Relaxed structures from a DFT study of interstitial Cu at the As core of the 30° Shockley partial in GaAs (F-43m)

They can include metastable forms and reference structures, such as a clean host or a free molecule. Learned potentials proposed many of the starting structures, and made any amorphous part.

The defect in the dipole's cell (As288CuGa288, charge -1), relaxed in r2SCAN:
577
Lattice="21.4436 -19.6645 0.9696 20.3312 19.6645 -0.8532 0 0 16.0337" pbc="T T T"
As 12.495 9.405 -0.364
Ga 28.729 10.248 -0.28
As 17.195 6.13 -0.187
As 24.155 6.127 -0.153
Ga 19.515 6.942 -0.153
Ga 26.461 6.947 -0.204
As 19.492 9.396 -0.164
As 26.432 9.399 -0.206
Ga 14.83 10.214 -0.236
Ga 21.81 10.213 -0.156
As 14.856 12.675 -0.207
Ga 17.253 3.676 -0.121
Ga 24.22 3.674 -0.1
As 21.817 12.669 -0.12
Ga 17.188 13.486 -0.132
Ga 24.13 13.492 -0.144
As 24.167 15.948 -0.07
As 17.251 15.942 -0.046
Ga 19.583 16.776 -0.018
As 12.864 -0.42 0.126
Ga 15.142 0.398 0.066
Ga 26.862 -2.858 0.234
Ga 12.94 -2.876 0.284
As 31.643 -3.586 0.392
Ga 10.709 -6.188 0.507
Ga 31.624 -6.068 0.492
As 10.673 -3.755 0.516
As 8.394 -6.981 0.607
Ga 6.146 -2.881 0.728
Ga 33.999 -2.809 0.86
As 6.282 -0.413 0.863
Cu 9.641 -0.648 1.045
Ga 4.003 0.421 0.968
As 41.213 -0.425 1.098
Ga 38.927 0.412 1.16
As 4.228 2.878 1.204
As 34.159 -0.367 1.28
Ga 6.58 3.692 1.263
As 6.638 6.151 1.361
Ga 34.489 3.747 1.506
As 34.528 6.188 1.535
Ga 8.985 6.928 1.546
Ga 11.329 10.253 1.613
As 11.403 2.802 1.679
As 32.189 2.996 1.675
As 13.685 6.119 1.718
Ga 29.909 7.003 1.673
As 29.893 9.441 1.696
Ga 13.728 3.656 1.793
Ga 27.68 3.682 1.849
As 27.623 6.138 1.791
Ga 16.012 6.939 1.801
As 16 9.398 1.782
As 22.964 9.392 1.844
Ga 18.325 10.212 1.837
Ga 25.274 10.209 1.808
As 25.269 12.659 1.845
As 18.436 2.855 1.903
As 25.384 2.857 1.908
Ga 20.745 3.671 1.916
As 20.682 6.124 1.859
Ga 22.994 6.939 1.852
As 18.341 12.669 1.874
Ga 20.663 13.489 1.894
As 23.223 -0.42 2.042
As 30.042 -0.409 1.952
Ga 25.522 0.404 2.005
As 20.713 15.945 1.977
Ga 23.033 16.781 1.959
As 16.296 -0.42 2.088
Ga 11.641 0.381 2.133
Ga 18.584 0.405 2.051
As 18.728 -16.79 2.209
Ga 21.042 -15.96 2.176
As 21.045 -3.686 2.185
Ga 16.401 -2.871 2.207
Ga 23.356 -2.871 2.188
As 21.107 -13.504 2.251
Ga 16.499 -12.669 2.311
Ga 23.428 -12.685 2.26
As 16.504 -10.219 2.333
As 23.451 -10.228 2.287
Ga 18.813 -9.405 2.289
Ga 25.776 -9.415 2.329
As 18.791 -6.953 2.27
As 25.769 -6.957 2.303
Ga 14.157 -6.149 2.345
Ga 21.102 -6.138 2.254
As 14.106 -3.698 2.286
As 28.053 -3.679 2.281
Ga 30.373 -2.821 2.318
Ga 28.094 -6.136 2.374
Ga 32.168 0.656 2.375
As 30.45 -10.259 2.478
Ga 11.879 -9.434 2.456
As 11.866 -6.996 2.485
As 32.793 -6.935 2.532
Ga 7.241 -6.186 2.633
Ga 9.53 -2.917 2.582
As 7.244 -3.747 2.705
Ga 35.135 -6.151 2.755
As 35.189 -3.693 2.842
Ga 37.545 -2.892 2.937
Ga 7.451 0.415 2.903
As 2.843 -0.418 2.96
Ga 0.556 0.417 3.02
As 37.784 -0.438 3.146
Ga 35.503 0.364 3.245
As 7.75 2.854 3.274
As 9.615 -0.559 3.351
As 35.615 2.853 3.46
Ga 10.137 3.582 3.599
As 10.156 6.071 3.588
Ga 33.38 6.991 3.558
As 12.493 9.402 3.645
Ga 31.083 3.85 3.689
As 31.051 6.264 3.68
Ga 12.486 6.924 3.694
Ga 28.737 10.222 3.725
As 14.936 2.838 3.836
As 28.842 2.862 3.84
As 17.192 6.124 3.821
Ga 26.465 6.948 3.801
As 19.49 9.393 3.843
As 26.433 9.397 3.801
Ga 14.825 10.217 3.773
As 14.846 12.68 3.804
As 21.919 2.853 3.929
Ga 17.251 3.669 3.887
Ga 24.22 3.671 3.906
As 24.16 6.124 3.853
Ga 19.512 6.938 3.855
Ga 21.807 10.21 3.852
As 21.813 12.665 3.888
Ga 17.178 13.487 3.881
Ga 24.126 13.487 3.864
As 24.162 15.943 3.942
Ga 22.064 0.402 4.036
Ga 28.914 0.381 3.977
As 17.232 15.943 3.974
Ga 19.561 16.777 3.994
As 19.772 -0.418 4.054
As 26.63 -0.422 4.053
Ga 15.133 0.39 4.088
As 22.182 -16.785 4.173
Ga 17.576 -15.965 4.231
Ga 24.513 -15.956 4.183
As 17.579 -3.692 4.208
As 24.533 -3.692 4.215
Ga 19.879 -2.869 4.178
Ga 26.85 -2.866 4.249
As 12.848 -0.441 4.168
As 17.64 -13.506 4.298
As 24.584 -13.499 4.265
Ga 19.95 -12.685 4.263
Ga 26.918 -12.686 4.328
As 19.967 -10.228 4.29
As 26.95 -10.223 4.349
Ga 15.35 -9.411 4.348
Ga 22.283 -9.412 4.287
As 15.33 -6.964 4.334
As 22.268 -6.957 4.267
Ga 17.633 -6.142 4.276
Ga 24.588 -6.145 4.292
Ga 12.955 -2.896 4.303
As 13.05 -10.24 4.433
As 29.298 -6.934 4.405
As 31.658 -3.584 4.397
Ga 29.285 -9.409 4.455
Ga 10.713 -6.215 4.52
Ga 31.629 -6.068 4.497
As 10.689 -3.783 4.539
As 8.397 -7.001 4.613
Ga 6.139 -2.885 4.74
Ga 34.037 -2.846 4.853
As 6.252 -0.417 4.884
Ga 32.252 0.651 4.858
Ga 3.984 0.426 4.99
As 41.154 -0.422 5.122
Ga 38.865 0.413 5.198
As 4.223 2.881 5.215
As 34.373 -0.432 5.274
Ga 6.578 3.689 5.271
As 6.636 6.148 5.373
Ga 34.51 3.75 5.483
As 34.536 6.189 5.541
As 32.226 2.975 5.638
Ga 8.982 6.928 5.553
Ga 11.326 10.253 5.621
As 11.379 2.769 5.687
As 13.675 6.102 5.725
Ga 29.904 7.003 5.713
As 29.894 9.437 5.719
Ga 13.716 3.633 5.798
Ga 27.671 3.683 5.827
As 27.618 6.137 5.8
Ga 16.005 6.929 5.808
As 15.995 9.389 5.787
Ga 18.322 10.204 5.844
Ga 25.272 10.2 5.816
As 30.241 -0.351 5.947
As 18.444 2.855 5.909
As 25.377 2.855 5.917
Ga 20.752 3.671 5.923
As 20.684 6.123 5.866
Ga 22.995 6.936 5.857
As 22.962 9.388 5.851
As 25.261 12.648 5.853
As 18.338 12.66 5.879
Ga 20.657 13.483 5.9
Ga 18.623 0.406 6.046
Ga 25.487 0.402 6.043
As 20.703 15.939 5.98
Ga 23.016 16.777 5.962
As 16.347 -0.428 6.072
As 23.2 -0.423 6.069
As 18.712 -16.788 6.222
Ga 21.028 -15.957 6.188
As 21.044 -3.688 6.198
Ga 16.426 -2.88 6.211
Ga 23.353 -2.873 6.199
Ga 11.638 0.351 6.192
As 21.1 -13.501 6.261
Ga 16.505 -12.668 6.317
Ga 23.422 -12.679 6.27
As 16.506 -10.22 6.344
As 23.45 -10.222 6.296
Ga 18.814 -9.406 6.3
Ga 25.777 -9.407 6.341
As 18.792 -6.955 6.283
As 25.776 -6.948 6.312
Ga 14.175 -6.171 6.349
Ga 21.102 -6.14 6.265
As 14.139 -3.721 6.284
As 28.075 -3.659 6.286
Ga 30.4 -2.784 6.317
Ga 28.104 -6.121 6.381
As 30.448 -10.259 6.486
Ga 11.891 -9.475 6.458
As 11.893 -7.049 6.469
As 32.788 -6.935 6.543
Ga 7.234 -6.208 6.635
Ga 9.545 -3.032 6.604
As 7.231 -3.769 6.712
Ga 35.128 -6.15 6.775
As 35.171 -3.69 6.878
Ga 7.333 0.418 6.94
Ga 37.521 -2.879 6.957
As 2.804 -0.42 6.955
Ga 0.535 0.423 7.014
As 9.518 -0.629 7.209
As 37.697 -0.419 7.197
Ga 35.404 0.444 7.333
As 7.752 2.842 7.284
As 35.595 2.902 7.483
Ga 10.148 3.586 7.611
As 10.153 6.072 7.594
Ga 33.38 6.975 7.573
Ga 31.085 3.727 7.676
As 31.071 6.177 7.68
Ga 12.486 6.924 7.699
As 12.492 9.401 7.651
Ga 28.728 10.226 7.733
As 14.949 2.845 7.839
As 28.813 2.884 7.84
As 17.196 6.128 7.827
Ga 26.46 6.938 7.812
As 26.43 9.389 7.81
Ga 14.827 10.21 7.78
As 14.851 12.671 7.81
Ga 28.999 0.44 7.912
As 21.919 2.852 7.941
Ga 17.261 3.676 7.89
Ga 24.221 3.672 7.917
As 24.154 6.124 7.864
Ga 19.516 6.939 7.862
As 19.489 9.393 7.852
Ga 21.806 10.207 7.86
As 21.806 12.662 7.896
Ga 17.182 13.483 7.885
Ga 24.118 13.48 7.869
As 24.139 15.933 7.944
As 26.7 -0.41 8.032
As 17.24 15.939 7.972
Ga 19.567 16.774 8.001
As 12.969 -0.465 8.113
As 19.754 -0.419 8.08
Ga 15.216 0.404 8.057
Ga 22.045 0.4 8.06
As 22.177 -16.782 8.179
Ga 17.574 -15.958 8.248
Ga 24.508 -15.949 8.19
As 17.578 -3.693 8.226
As 24.541 -3.684 8.224
Ga 19.878 -2.87 8.192
As 17.636 -13.5 8.311
As 24.581 -13.495 8.274
Ga 19.948 -12.682 8.275
Ga 26.917 -12.69 8.339
As 19.968 -10.226 8.301
Ga 22.284 -9.408 8.298
As 22.272 -6.953 8.277
Ga 17.631 -6.145 8.29
Ga 24.592 -6.139 8.3
Ga 12.994 -2.924 8.294
Ga 26.86 -2.858 8.251
As 26.949 -10.226 8.359
Ga 15.345 -9.42 8.362
As 15.328 -6.97 8.352
As 29.294 -6.935 8.415
As 31.642 -3.586 8.409
As 13.044 -10.25 8.456
Ga 29.283 -9.41 8.463
Ga 10.738 -6.312 8.492
Ga 31.623 -6.068 8.509
As 10.763 -3.905 8.488
As 8.396 -7.006 8.616
Ga 6.107 -2.901 8.737
Ga 33.998 -2.808 8.878
As 6.135 -0.428 8.882
Ga 3.894 0.441 8.991
As 41.179 -0.426 9.126
Ga 38.903 0.413 9.183
As 4.215 2.885 9.222
As 34.162 -0.366 9.298
Ga 6.585 3.676 9.285
As 6.636 6.138 9.384
Ga 34.488 3.746 9.53
As 34.528 6.186 9.565
Ga 8.982 6.925 9.562
Ga 11.327 10.251 9.628
As 11.428 2.803 9.681
As 32.188 2.996 9.694
As 13.689 6.125 9.73
Ga 29.91 6.997 9.691
As 29.895 9.434 9.714
As 9.578 -0.631 9.759
Ga 13.745 3.666 9.803
As 27.623 6.135 9.808
Ga 16.017 6.942 9.817
As 16.001 9.399 9.798
Ga 25.274 10.205 9.822
As 18.439 2.856 9.919
As 25.383 2.856 9.926
Ga 20.748 3.672 9.931
Ga 27.68 3.68 9.867
As 20.683 6.124 9.875
Ga 22.994 6.938 9.868
As 22.964 9.391 9.86
Ga 18.326 10.211 9.854
As 18.338 12.667 9.891
As 25.267 12.655 9.855
Ga 20.659 13.486 9.911
As 30.043 -0.408 9.97
Ga 11.77 0.384 10.044
Ga 25.523 0.404 10.027
As 20.703 15.941 9.993
Ga 23.019 16.774 9.974
As 16.308 -0.421 10.105
As 23.225 -0.419 10.068
Ga 18.595 0.407 10.072
As 18.719 -16.788 10.229
Ga 21.031 -15.955 10.197
As 21.047 -3.686 10.209
Ga 16.419 -2.874 10.225
Ga 23.358 -2.87 10.208
As 21.101 -13.5 10.27
Ga 16.499 -12.67 10.333
Ga 23.421 -12.68 10.281
As 23.448 -10.224 10.306
Ga 18.813 -9.406 10.311
Ga 25.773 -9.411 10.349
As 18.793 -6.954 10.295
As 25.767 -6.955 10.322
Ga 21.104 -6.139 10.275
As 14.131 -3.714 10.309
As 28.052 -3.678 10.299
Ga 30.372 -2.821 10.336
As 16.504 -10.22 10.358
Ga 14.167 -6.165 10.363
Ga 28.093 -6.135 10.392
Ga 9.565 -3.017 10.415
Ga 32.169 0.655 10.394
As 30.448 -10.261 10.493
Ga 11.886 -9.457 10.481
As 11.879 -7.024 10.505
As 32.792 -6.936 10.549
Ga 7.241 -6.196 10.637
As 7.254 -3.753 10.69
Ga 35.133 -6.152 10.773
Ga 7.488 0.399 10.77
As 35.187 -3.694 10.861
Ga 37.542 -2.892 10.958
As 2.794 -0.425 10.982
Ga 0.521 0.421 11.047
As 37.78 -0.439 11.175
Ga 35.501 0.363 11.27
As 7.802 2.819 11.277
As 35.614 2.851 11.482
Ga 10.179 3.588 11.612
As 10.164 6.074 11.598
Ga 33.378 7.001 11.588
Ga 31.084 3.852 11.709
As 31.05 6.267 11.701
Ga 12.494 6.93 11.708
As 12.495 9.405 11.66
Ga 28.738 10.23 11.738
As 17.194 6.127 11.837
Ga 26.466 6.951 11.818
As 26.434 9.402 11.817
Ga 14.828 10.219 11.79
As 14.848 12.682 11.821
As 14.937 2.854 11.851
As 21.918 2.854 11.948
As 28.842 2.864 11.859
Ga 17.256 3.672 11.902
Ga 24.219 3.672 11.924
As 24.16 6.126 11.871
Ga 19.514 6.94 11.872
As 19.492 9.394 11.86
Ga 21.809 10.212 11.868
As 21.818 12.667 11.902
Ga 17.181 13.488 11.899
Ga 24.132 13.489 11.876
As 24.175 15.944 11.944
Ga 28.915 0.383 11.995
As 17.236 15.944 11.993
Ga 19.566 16.775 12.016
As 12.805 -0.44 12.127
As 19.762 -0.416 12.083
As 26.632 -0.421 12.073
Ga 15.1 0.406 12.07
Ga 22.057 0.403 12.06
As 22.177 -16.783 12.19
Ga 24.51 -15.953 12.202
As 17.575 -3.687 12.237
As 24.534 -3.691 12.236
Ga 19.876 -2.868 12.201
Ga 17.574 -15.965 12.252
As 17.639 -13.506 12.319
As 24.582 -13.497 12.284
Ga 19.949 -12.684 12.285
Ga 26.917 -12.688 12.346
As 19.967 -10.228 12.311
Ga 22.283 -9.411 12.308
As 22.269 -6.957 12.288
Ga 17.629 -6.139 12.299
Ga 24.588 -6.143 12.311
Ga 12.949 -2.893 12.295
Ga 26.851 -2.865 12.268
As 26.95 -10.225 12.365
Ga 15.347 -9.406 12.373
As 15.325 -6.958 12.364
As 29.298 -6.936 12.422
As 31.658 -3.586 12.415
As 13.045 -10.226 12.473
Ga 29.286 -9.411 12.472
Ga 10.695 -6.17 12.489
Ga 31.629 -6.069 12.515
As 10.665 -3.718 12.473
As 8.393 -6.991 12.623
Ga 6.157 -2.891 12.736
As 6.334 -0.426 12.808
Ga 34.037 -2.848 12.872
Ga 4.04 0.418 12.937
Ga 32.252 0.651 12.878
As 41.157 -0.424 13.158
Ga 38.868 0.412 13.227
As 4.242 2.873 13.218
As 34.37 -0.434 13.297
Ga 6.601 3.669 13.277
As 6.646 6.135 13.378
Ga 34.509 3.752 13.504
As 34.536 6.191 13.563
Ga 8.989 6.924 13.568
Ga 11.329 10.252 13.638
As 11.41 2.815 13.701
As 32.226 2.976 13.657
As 13.688 6.125 13.743
Ga 29.905 7.016 13.731
As 29.89 9.454 13.738
Ga 13.736 3.664 13.82
Ga 27.672 3.689 13.845
As 27.619 6.145 13.817
Ga 16.015 6.942 13.826
As 16.003 9.4 13.804
Ga 25.273 10.206 13.834
As 18.436 2.857 13.929
As 25.377 2.858 13.934
Ga 20.747 3.67 13.941
As 20.683 6.124 13.883
Ga 22.995 6.938 13.875
As 22.964 9.391 13.868
Ga 18.329 10.211 13.861
As 18.348 12.667 13.896
As 25.265 12.655 13.868
Ga 20.669 13.49 13.917
As 30.242 -0.351 13.964
As 20.726 15.945 13.995
Ga 23.046 16.783 13.975
As 16.281 -0.415 14.088
As 23.199 -0.422 14.087
Ga 11.664 0.401 14.124
Ga 18.577 0.406 14.062
Ga 25.486 0.405 14.061
As 18.714 -16.789 14.24
Ga 21.031 -15.959 14.207
As 21.042 -3.687 14.219
Ga 16.397 -2.866 14.227
Ga 23.352 -2.872 14.218
As 21.103 -13.502 14.28
Ga 16.504 -12.665 14.337
Ga 23.424 -12.68 14.29
As 23.452 -10.223 14.314
Ga 18.813 -9.404 14.319
As 18.79 -6.953 14.303
As 25.777 -6.948 14.329
Ga 21.101 -6.139 14.284
As 14.101 -3.692 14.31
As 28.076 -3.66 14.303
Ga 30.401 -2.785 14.334
As 16.505 -10.216 14.366
Ga 25.778 -9.407 14.357
Ga 14.151 -6.144 14.367
Ga 28.106 -6.122 14.398
As 30.451 -10.262 14.501
Ga 11.871 -9.409 14.479
As 11.849 -6.962 14.491
Ga 9.53 -2.975 14.54
As 32.79 -6.935 14.56
Ga 7.236 -6.194 14.652
As 7.237 -3.758 14.72
Ga 35.13 -6.15 14.792
As 9.566 -0.584 14.783
As 35.174 -3.691 14.895
Ga 7.408 0.437 14.874
Ga 37.525 -2.88 14.976
As 2.89 -0.416 14.951
Ga 0.597 0.416 15.025
As 37.7 -0.42 15.221
As 7.765 2.854 15.302
Ga 35.407 0.443 15.352
As 35.598 2.9 15.499
Ga 10.156 3.587 15.632
As 10.158 6.075 15.612
Ga 33.373 6.994 15.584
Ga 31.085 3.732 15.693
As 31.07 6.184 15.696
Ga 12.489 6.929 15.72
Ga 29 0.442 15.928
As 14.941 2.847 15.863
As 28.813 2.887 15.856
As 26.701 -0.409 16.047
As 21.916 2.853 15.958
As 19.736 -0.416 16.087
Ga 22.032 0.401 16.072
As 22.194 -16.786 16.191
Ga 24.525 -15.961 16.202
As 17.561 -3.686 16.238
As 24.543 -3.684 16.239
Ga 19.865 -2.868 16.207
Ga 17.577 -15.959 16.265
As 17.639 -13.502 16.327
As 24.59 -13.503 16.286
Ga 19.951 -12.683 16.292
Ga 26.924 -12.694 16.346
As 19.971 -10.227 16.317
Ga 22.286 -9.409 16.315
As 22.274 -6.954 16.293
Ga 17.619 -6.138 16.303
Ga 24.594 -6.139 16.316
As 26.952 -10.229 16.37
Ga 15.339 -9.407 16.377
As 15.314 -6.956 16.365
As 29.295 -6.937 16.431
As 13.033 -10.223 16.463
Ga 29.286 -9.412 16.479
